Relaxed structures: C2/m TaSb2(001) on Pm-3m BaSnO3(110)

4 cells of TaSb2(001) on 3 of BaSnO3(110), with [010] along [1-11]; the film is strained by −1.4% and −2.8% in the plane and +1.5% along its normal. The learned potential PET-MAD placed the film on the substrate, for up to three pairs of terminations. DFT then relaxed up to 6 Å on each side of the interface, with the rest of the substrate held and the rest of the film rigid, and the same atoms of each slab alone.

The interface (21 Ba, 63 O, 32 Sb, 21 Sn and 16 Ta atoms), relaxed in r2SCAN+rVV10:
153
Lattice="4.1233 5.8312 0 -8.2465 5.8312 0 0 0 48" pbc="T T F"
O -6.184 4.471 6.696
O -2.061 4.47 6.696
O 2.063 4.471 6.696
Ba -4.122 5.684 7.704
Ba 0.001 5.684 7.704
Ba -4.122 11.515 7.704
O 0.001 2.621 7.848
O -4.122 8.452 7.848
O 0.001 8.452 7.848
Sn -2.06 2.974 7.945
Sn 2.063 2.974 7.945
Sn -2.06 8.805 7.945
O -6.185 7.136 9.143
O -2.061 7.136 9.143
O 2.062 7.136 9.143
O -2.065 4.23 9.516
O 2.058 4.23 9.516
O -2.065 10.061 9.516
O -0.001 0.017 10.775
Ba -0.002 2.889 10.826
Sn -6.185 5.826 10.779
O -4.124 5.848 10.775
Sn -2.062 5.826 10.779
O -0.001 5.848 10.775
Sn 2.061 5.826 10.779
Ba -4.126 8.72 10.826
Ba -0.003 8.72 10.826
O -2.062 1.458 12.248
O -6.185 4.373 12.248
O -2.062 4.373 12.248
O 2.062 4.373 12.248
O -6.185 7.289 12.248
O -2.062 7.289 12.248
Ba 0 0 13.706
O -4.123 2.916 13.706
Sn -2.062 2.916 13.706
O 0 2.916 13.706
Sn 2.062 2.916 13.706
Ba -4.123 5.831 13.706
Ba 0 5.831 13.706
O -4.123 8.747 13.706
Sn -2.062 8.747 13.706
O -2.062 1.458 15.163
O -6.185 4.373 15.163
O -2.062 4.373 15.163
O 2.062 4.373 15.163
O -6.185 7.289 15.163
O -2.062 7.289 15.163
O 0 0 16.621
Ba -4.123 2.916 16.621
Ba 0 2.916 16.621
Sn -6.185 5.831 16.621
O -4.123 5.831 16.621
Sn -2.062 5.831 16.621
O 0 5.831 16.621
Sn 2.062 5.831 16.621
Ba -4.123 8.747 16.621
O -2.062 1.458 18.079
O -6.185 4.373 18.079
O -2.062 4.373 18.079
O 2.062 4.373 18.079
O -6.185 7.289 18.079
O -2.062 7.289 18.079
Ba 0 0 19.537
O -4.123 2.916 19.537
Sn -2.062 2.916 19.537
O 0 2.916 19.537
Sn 2.062 2.916 19.537
Ba -4.123 5.831 19.537
Ba 0 5.831 19.537
O -4.123 8.747 19.537
Sn -2.062 8.747 19.537
O -2.062 1.458 20.995
O -6.185 4.373 20.995
O -2.062 4.373 20.995
O 2.062 4.373 20.995
O -6.185 7.289 20.995
O -2.062 7.289 20.995
Ba 0.012 2.918 22.373
O -4.127 5.82 22.409
Sn -2.045 5.85 22.43
O 0.013 5.897 22.436
Sn -6.194 5.814 22.455
Sn 2.063 5.838 22.453
Ba -4.096 8.751 22.487
Ba -0.038 8.754 22.486
O -4.128 11.607 22.452
O -1.968 4.425 23.921
O 1.868 4.408 23.929
O -6.241 7.289 23.928
O -2.069 7.28 23.906
O -1.935 1.44 23.954
O -6.145 4.368 23.985
Ba -4.135 5.896 25.117
O -4.049 2.878 25.291
Ba -8.132 5.778 25.32
Ba -0.031 5.946 25.304
O -4.202 8.919 25.268
Sn -2.041 2.957 25.401
Sn 2.046 3.006 25.45
Sn -2.057 8.698 25.652
O 2.047 5.5 26.797
O -5.749 4.825 26.861
O -3.231 5.625 27.483
O -0.098 1.225 27.591
Ta -4.771 4.745 28.468
Ta 2.487 6.071 28.491
Ta -2.908 7.213 28.596
Ta 0.138 2.797 28.67
Sb -0.478 5.691 29.055
Sb -3.606 10.023 29.117
Sb -2.622 2.862 29.215
Sb -5.667 7.284 29.263
Sb 1.859 4.157 30.716
Sb -1.252 8.501 30.71
Sb -3.295 5.607 30.913
Sb -0.227 1.219 30.952
Ta -0.967 3.918 31.343
Ta -6.117 5.359 31.313
Ta 1.09 6.826 31.335
Ta -4.045 8.289 31.364
Sb -2.732 2.977 33.358
Sb -0.67 5.892 33.358
Sb -5.824 7.35 33.358
Sb -3.762 10.266 33.358
Sb 0.236 3.102 33.86
Sb -4.919 4.559 33.86
Sb 2.297 6.017 33.86
Sb -2.857 7.475 33.86
Ta -1.52 2.147 35.866
Ta 0.542 5.063 35.866
Ta -4.612 6.521 35.866
Ta -2.55 9.436 35.866
Sb -2.28 4.843 36.449
Sb -7.434 6.301 36.449
Sb -0.218 7.758 36.449
Sb -5.372 9.216 36.449
Sb 0.063 3.203 38.092
Sb -5.091 4.661 38.092
Sb 2.125 6.119 38.092
Sb -3.029 7.576 38.092
Ta -2.753 3.001 38.639
Ta -0.691 5.916 38.639
Ta -5.846 7.374 38.639
Ta -3.784 10.29 38.639
Sb -2.523 5.028 40.649
Sb -7.677 6.486 40.649
Sb -0.462 7.943 40.649
Sb -5.616 9.401 40.649
Sb -1.775 2.323 41.359
Sb 0.286 5.238 41.359
Sb -4.868 6.696 41.359
Sb -2.806 9.612 41.359

The strained slab of C2/m TaSb2(001) alone (32 Sb and 16 Ta atoms), relaxed in r2SCAN+rVV10:
48
Lattice="4.1233 5.8312 0 -8.2465 5.8312 0 0 0 25.6" pbc="T T F"
Sb -2.602 3.093 6.46
Sb -0.54 6.008 6.46
Sb -5.694 7.466 6.46
Sb -3.633 10.382 6.46
Ta 0.172 3.318 6.603
Ta -4.982 4.776 6.603
Ta 2.234 6.234 6.603
Ta -2.92 7.692 6.603
Sb -0.138 1.351 8.538
Sb 1.924 4.267 8.538
Sb -3.23 5.725 8.537
Sb -1.168 8.64 8.538
Ta -0.902 4.077 8.955
Ta -6.056 5.535 8.955
Ta 1.159 6.993 8.955
Ta -3.995 8.45 8.955
Sb -2.674 3.13 11.032
Sb -0.612 6.046 11.032
Sb -5.766 7.504 11.032
Sb -3.705 10.419 11.032
Sb 0.293 3.255 11.534
Sb -4.861 4.713 11.534
Sb 2.355 6.171 11.534
Sb -2.799 7.629 11.534
Ta -1.462 2.301 13.54
Ta 0.6 5.217 13.54
Ta -4.554 6.674 13.54
Ta -2.493 9.59 13.54
Sb -2.222 4.997 14.123
Sb -7.376 6.454 14.123
Sb -0.16 7.912 14.123
Sb -5.314 9.37 14.123
Sb 0.121 3.357 15.767
Sb -5.033 4.814 15.767
Sb 2.183 6.272 15.767
Sb -2.971 7.73 15.767
Ta -2.695 3.154 16.313
Ta -0.634 6.07 16.313
Ta -5.788 7.528 16.313
Ta -3.726 10.443 16.313
Sb -2.465 5.181 18.323
Sb -7.62 6.639 18.323
Sb -0.404 8.097 18.323
Sb -5.558 9.555 18.323
Sb -1.717 2.477 19.033
Sb 0.344 5.392 19.033
Sb -4.81 6.85 19.033
Sb -2.748 9.766 19.033
